Relaxed point defects in Pt2Ga2Al (P-3m1)

Each is one defect in a periodic cell, named by the atoms that it adds and removes. Nearby atoms may have rearranged, and its site needn't be the most stable one. Unless it was free, the lattice is the bulk crystal's, which may come from another functional.

One interstitial Mn atom (Al14Ga28MnPt28, net moment 3.9 μB), relaxed in r2SCAN with the lattice free:
71
Lattice="2.1279 -11.0571 0 6.3838 18.4285 0 6.3838 18.4285 10.3612" pbc="T T T"
Al 4.256 0.007 0
Al 4.24 7.365 0
Al 6.387 11.043 0
Pt 2.133 -1.259 0.824
Pt 6.397 6.16 0.824
Pt 4.252 9.824 0.838
Pt 6.352 13.515 0.824
Pt 4.195 2.487 0.872
Pt 2.123 6.072 0.872
Pt 8.566 9.857 0.872
Ga 4.259 -2.452 1.838
Ga 2.125 1.089 1.815
Ga 4.369 4.979 1.815
Ga 6.368 8.597 1.838
Ga 4.256 12.271 1.838
Ga 8.389 12.348 1.815
Ga 6.38 15.967 1.837
Mn 2.124 3.681 2.595
Ga 4.25 -4.783 3.375
Ga 4.37 2.386 3.375
Ga 6.391 6.137 3.352
Ga 4.252 9.824 3.353
Ga 8.391 9.755 3.375
Ga 6.375 13.521 3.352
Ga 8.501 17.186 3.352
Pt 4.193 4.878 4.319
Pt 8.565 12.247 4.319
Pt 8.509 19.719 4.319
Pt 6.362 8.574 4.366
Pt 4.279 12.277 4.366
Pt 6.38 15.967 4.353
Pt 10.626 15.993 4.366
Al 6.372 3.691 5.19
Al 4.241 7.355 5.195
Al 6.396 11.05 5.195
Al 8.503 14.727 5.19
Al 6.392 18.426 5.19
Al 10.63 18.439 5.195
Al 8.508 22.11 5.42
Pt 6.371 6.133 6.009
Pt 4.252 9.824 6.024
Pt 8.502 9.817 6.037
Pt 6.389 13.505 6.009
Pt 10.632 13.518 6.037
Pt 8.507 17.206 6.009
Pt 10.644 20.88 6.037
Ga 6.365 8.592 7.031
Ga 8.483 12.295 7.015
Ga 6.38 15.967 7.017
Ga 10.64 15.981 7.031
Ga 8.509 19.625 7.015
Ga 10.659 23.353 7.015
Ga 10.646 30.699 7.031
Ga 8.484 9.809 8.536
Ga 6.369 13.521 8.52
Ga 10.635 13.538 8.536
Ga 8.503 17.181 8.52
Ga 10.66 20.868 8.536
Ga 12.778 24.571 8.52
Ga 10.636 28.253 8.534
Pt 8.499 12.282 9.514
Pt 6.38 15.967 9.527
Pt 10.636 15.957 9.542
Pt 8.511 19.645 9.514
Pt 12.754 19.658 9.542
Pt 10.641 23.346 9.514
Pt 12.772 27.03 9.542
Al 8.508 22.11 10.131
Al 8.513 14.723 10.356
Al 6.39 18.437 10.356
Al 12.747 22.113 10.356
